Relaxed structures: Immm V3B4(110) on Fm-3m Cu(111)

1 cell of V3B4(110) on 5 of Cu(111), with [1-10] along [1-21]; the film is strained by +3.2% and −4.0% in the plane and +0.6% along its normal. The learned potential PET-MAD placed the film on the substrate, for up to three pairs of terminations. DFT then relaxed up to 6 Å on each side of the interface, with the rest of the substrate held and the rest of the film rigid, and the same atoms of each slab alone.

The interface (20 B, 30 Cu and 15 V atoms), relaxed in r2SCAN+rVV10:
65
Lattice="0 4.3716 0 -6.3098 -2.1858 0 0 0 34.56" pbc="T T F"
Cu -5.047 -1.462 6.512
Cu -3.785 0.724 6.512
Cu -1.261 0.724 6.512
Cu -2.523 2.909 6.512
Cu 0.001 2.909 6.512
Cu -3.786 -0.734 8.54
Cu -5.048 1.452 8.54
Cu -2.524 1.452 8.54
Cu 0 1.452 8.54
Cu -1.262 3.638 8.54
Cu -6.305 -2.184 10.572
Cu -5.043 0.002 10.572
Cu -2.519 0.002 10.572
Cu -3.781 2.188 10.572
Cu -1.257 2.188 10.572
Cu -5.053 -1.466 12.629
Cu -1.266 0.72 12.629
Cu -3.798 0.751 12.603
Cu -2.521 2.936 12.601
Cu -0.004 2.909 12.642
Cu -3.787 -0.676 14.61
Cu -2.519 1.51 14.609
Cu -6.308 -0.777 14.682
Cu -5.076 1.448 14.722
Cu -1.233 3.633 14.717
Cu -2.497 0.098 16.604
Cu -3.803 2.284 16.605
Cu -5.1 -0.061 16.728
Cu -1.202 2.127 16.727
Cu -6.302 2.055 17.483
B -4.559 -1.244 18.511
B -1.734 0.94 18.511
V -3.929 0.924 18.672
V -2.363 3.109 18.672
V -6.302 -0.111 19.621
B -0.827 -0.115 19.581
B -5.464 2.071 19.582
V -3.951 -1.172 20.684
B -4.573 1.028 20.711
V -2.341 1.013 20.685
B -1.718 3.214 20.711
V -6.301 2.151 21.746
B -5.465 -0.039 21.752
B -0.826 2.147 21.751
B -4.561 -1.094 22.819
V -3.946 1.091 22.819
B -1.731 1.091 22.818
V -2.345 3.273 22.821
V -6.301 0.039 23.87
B -0.826 0.038 23.878
B -5.465 2.223 23.878
B -4.566 1.167 24.941
B -1.726 3.354 24.942
V -3.943 -1.021 24.952
V -2.347 1.166 24.952
V -6.301 -2.052 25.962
B -5.457 0.101 26.004
B -0.835 2.286 26.004
V -3.962 1.273 27.019
V -2.329 3.459 27.017
B -4.542 -0.924 27.186
B -1.75 1.261 27.183
V -6.302 0.255 27.966
B -0.81 0.161 28.105
B -5.481 2.346 28.105

The strained slab of Immm V3B4(110) alone (20 B and 15 V atoms), relaxed in r2SCAN+rVV10:
35
Lattice="0 4.3716 0 -6.3098 -2.1858 0 0 0 23.04" pbc="T T F"
B -4.505 -1.222 6.749
B -1.781 0.965 6.75
V -3.926 0.899 6.813
V -2.359 3.083 6.809
B -0.821 -0.128 7.669
B -5.469 2.056 7.665
V -6.301 -0.132 7.833
V -3.937 -1.179 8.872
B -4.577 1.028 8.859
V -2.354 1.006 8.872
B -1.713 3.214 8.859
B -5.464 -0.046 9.913
V -6.299 2.134 9.9
B -0.826 2.14 9.913
B -4.563 -1.093 10.991
V -3.945 1.088 10.987
B -1.727 1.09 10.989
V -2.344 3.27 10.99
V -6.3 0.037 12.038
B -0.826 0.036 12.046
B -5.465 2.221 12.046
V -3.943 -1.023 13.12
B -4.566 1.166 13.11
V -2.347 1.164 13.12
B -1.725 3.352 13.11
V -6.301 -2.054 14.131
B -5.457 0.099 14.173
B -0.835 2.284 14.172
V -3.962 1.272 15.187
V -2.328 3.457 15.185
B -4.542 -0.926 15.355
B -1.749 1.26 15.352
V -6.301 0.254 16.135
B -0.809 0.159 16.274
B -5.48 2.345 16.273

The interface (20 B, 30 Cu and 15 V atoms), relaxed in r2SCAN+rVV10:
65
Lattice="0 4.3716 0 -6.3098 -2.1858 0 0 0 34.56" pbc="T T F"
Cu -5.047 -1.462 6.637
Cu -3.785 0.724 6.637
Cu -1.261 0.724 6.637
Cu -2.523 2.909 6.637
Cu 0.001 2.909 6.637
Cu -3.786 -0.734 8.665
Cu -5.048 1.452 8.665
Cu -2.524 1.452 8.665
Cu 0 1.452 8.665
Cu -1.262 3.638 8.665
Cu -6.305 -2.184 10.697
Cu -5.043 0.002 10.697
Cu -2.519 0.002 10.697
Cu -3.781 2.188 10.697
Cu -1.257 2.188 10.697
Cu -5.037 -1.445 12.741
Cu -1.281 0.739 12.743
Cu -0.004 2.953 12.7
Cu -3.783 0.706 12.771
Cu -2.531 2.89 12.773
Cu -6.307 -0.637 14.684
Cu -5.025 1.477 14.755
Cu -1.28 3.666 14.761
Cu -3.737 -0.805 14.884
Cu -2.57 1.381 14.893
Cu -6.3 -2.022 16.596
Cu -4.912 0.093 16.755
Cu -1.376 2.275 16.758
Cu -2.426 0.041 17.323
Cu -3.861 2.228 17.323
B -5.459 -1.118 18.416
B -0.828 1.068 18.417
V -6.295 1.062 18.654
V -3.971 0.021 19.521
B -1.746 0.015 19.455
B -4.54 2.204 19.456
V -2.318 2.201 19.524
V -6.296 -1.065 20.574
B -5.453 1.159 20.597
B -0.833 3.345 20.595
B -4.561 0.093 21.636
V -2.336 0.094 21.637
V -3.948 2.282 21.633
B -1.724 2.278 21.635
B -5.461 -0.966 22.703
V -6.298 1.216 22.715
B -0.824 1.221 22.704
V -3.942 0.165 23.766
B -1.728 0.164 23.765
B -4.557 2.349 23.765
V -2.342 2.353 23.765
V -6.297 -0.89 24.831
B -5.462 1.3 24.831
B -0.823 3.487 24.831
B -4.586 0.225 25.888
V -2.356 0.244 25.871
V -3.929 2.428 25.871
B -1.7 2.412 25.889
V -6.297 1.401 26.899
B -5.467 -0.813 27.073
B -0.819 1.372 27.067
V -3.912 0.346 27.915
V -2.366 2.539 27.916
B -1.768 0.282 27.993
B -4.51 2.464 27.992

The strained slab of Immm V3B4(110) alone (20 B and 15 V atoms), relaxed in r2SCAN+rVV10:
35
Lattice="0 4.3716 0 -6.3098 -2.1858 0 0 0 23.04" pbc="T T F"
B -5.476 -1.11 6.735
B -0.803 1.076 6.737
V -6.295 1.022 6.895
B -1.756 -0.017 7.636
B -4.523 2.169 7.635
V -3.967 -0.015 7.836
V -2.313 2.171 7.838
V -6.294 -1.063 8.886
B -5.448 1.148 8.85
B -0.829 3.334 8.851
B -4.564 0.084 9.925
V -2.33 0.081 9.911
V -3.947 2.266 9.908
B -1.713 2.27 9.925
B -5.457 -0.976 10.991
V -6.293 1.204 10.983
B -0.82 1.211 10.992
V -3.939 0.158 12.047
B -1.724 0.157 12.046
B -4.553 2.341 12.046
V -2.338 2.345 12.046
V -6.293 -0.898 13.112
B -5.458 1.293 13.112
B -0.82 3.479 13.112
B -4.582 0.217 14.169
V -2.352 0.237 14.151
V -3.925 2.421 14.151
B -1.696 2.405 14.17
V -6.293 1.394 15.18
B -0.815 1.365 15.348
B -5.463 -0.82 15.354
V -3.908 0.339 16.196
V -2.363 2.532 16.197
B -1.764 0.275 16.274
B -4.506 2.457 16.273
